Relaxed crystal structures

Pd2GeP (Pmc21), relaxed in r2SCAN:
{"group": "Pmc2_1", "cell": {"a": 3.587, "b": 6.273, "c": 5.599}, "sites": [["Pd", "2a", 0, 0.9477, 0.0148], ["Pd", "2b", 0.5, 0.5595, 1.003], ["Ge", "2a", 0, 0.3269, 0.1847], ["P", "2b", 0.5, 0.1726, 0.8071]]}

Pd3AsS5 (P212121), relaxed in r2SCAN:
{"group": "P2_12_12_1", "cell": {"a": 16.917, "b": 5.705, "c": 6.921}, "sites": [["Pd", "4a", -0.0022, -0.0019, -0.0083], ["Pd", "4a", 0.3353, -0.0005, 0.0238], ["Pd", "4a", 0.667, 0.006, -0.0024], ["As", "4a", 0.369, 0.1159, 0.3949], ["S", "4a", 0.0348, 0.1089, 0.4246], ["S", "4a", 0.704, 0.1067, 0.4143], ["S", "4a", 0.9625, 0.8848, 0.5818], ["S", "4a", 0.2976, 0.8969, 0.5977], ["S", "4a", 0.6344, 0.8889, 0.581]]}

Pd3AsP3Se2 (Pbcn), relaxed in r2SCAN:
{"group": "Pbcn", "cell": {"a": 12.763, "b": 17.827, "c": 5.96}, "sites": [["Pd", "8d", 0.125, 0.0909, 0.1508], ["Pd", "8d", 0.1138, 0.4215, 0.1672], ["Pd", "8d", 0.1221, 0.7529, 0.1512], ["P", "8d", 0.084, 0.2104, 0.2867], ["P", "8d", 0.0825, 0.5419, 0.2952], ["P", "8d", 0.0842, 0.8732, 0.284], ["Se", "8d", 0.1569, 0.2919, 0.0388], ["As", "8d", 0.1657, 0.6218, 0.0441], ["Se", "8d", 0.1611, 0.9563, 0.042]]}

Pd3AsSe2S3 (P212121), relaxed in r2SCAN:
{"group": "P2_12_12_1", "cell": {"a": 17.295, "b": 5.831, "c": 6.915}, "sites": [["Pd", "4a", 0.9991, 1.0038, 0.9905], ["Pd", "4a", 0.3326, 0.0094, 0.0254], ["Pd", "4a", 0.6644, 0.0051, 0.0004], ["As", "4a", 0.3698, 0.1159, 0.3971], ["Se", "4a", 0.0367, 0.1095, 0.4113], ["Se", "4a", 0.7058, 0.1128, 0.3963], ["S", "4a", 0.962, 0.8821, 0.5902], ["S", "4a", 0.2993, 0.8925, 0.5949], ["S", "4a", 0.6322, 0.8862, 0.5786]]}

Pd2PtGe3 (Pnma), relaxed in r2SCAN:
{"group": "Pnma", "cell": {"a": 17.298, "b": 3.626, "c": 6.216}, "sites": [["Pd", "4c", 0.0018, 0.25, 0.1916], ["Pt", "4c", 0.3334, 0.25, 0.1914], ["Pd", "4c", 0.6667, 0.25, 0.1948], ["Ge", "4c", 0.0634, 0.25, 0.5821], ["Ge", "4c", 0.3962, 0.25, 0.58], ["Ge", "4c", 0.7281, 0.25, 0.583]]}

Pd3SbS5 (P212121), relaxed in r2SCAN:
{"group": "P2_12_12_1", "cell": {"a": 17.152, "b": 5.787, "c": 7.065}, "sites": [["Pd", "4a", 0.9914, 1.0014, 0.999], ["Pd", "4a", 0.3347, -0.0047, 0.0161], ["Pd", "4a", 0.6659, 0.0199, 0.9908], ["Sb", "4a", 0.3719, 0.1202, 0.3845], ["S", "4a", 0.0367, 0.1132, 0.4222], ["S", "4a", 0.7059, 0.1024, 0.4263], ["S", "4a", 0.9644, 0.8806, 0.5688], ["S", "4a", 0.294, 0.8985, 0.6078], ["S", "4a", 0.6382, 0.8857, 0.5902]]}

Pd3AsS5 (P21/c), relaxed in r2SCAN:
{"group": "P2_1/n", "cell": {"a": 5.661, "b": 16.567, "c": 8.496, "beta": 100.44}, "sites": [["Pd", "4e", 0.4984, 0.9639, 0.1951], ["Pd", "4e", 0.5087, 0.2926, 0.3017], ["Pd", "4e", 0.506, 0.6349, 0.2535], ["As", "4e", 0.0941, 0.0081, 0.1431], ["S", "4e", 0.106, 0.3326, 0.2438], ["S", "4e", 0.0949, 0.6577, 0.1669], ["S", "4e", 0.8971, 0.9218, 0.2726], ["S", "4e", 0.9127, 0.2563, 0.3709], ["S", "4e", 0.91, 0.6015, 0.334]]}
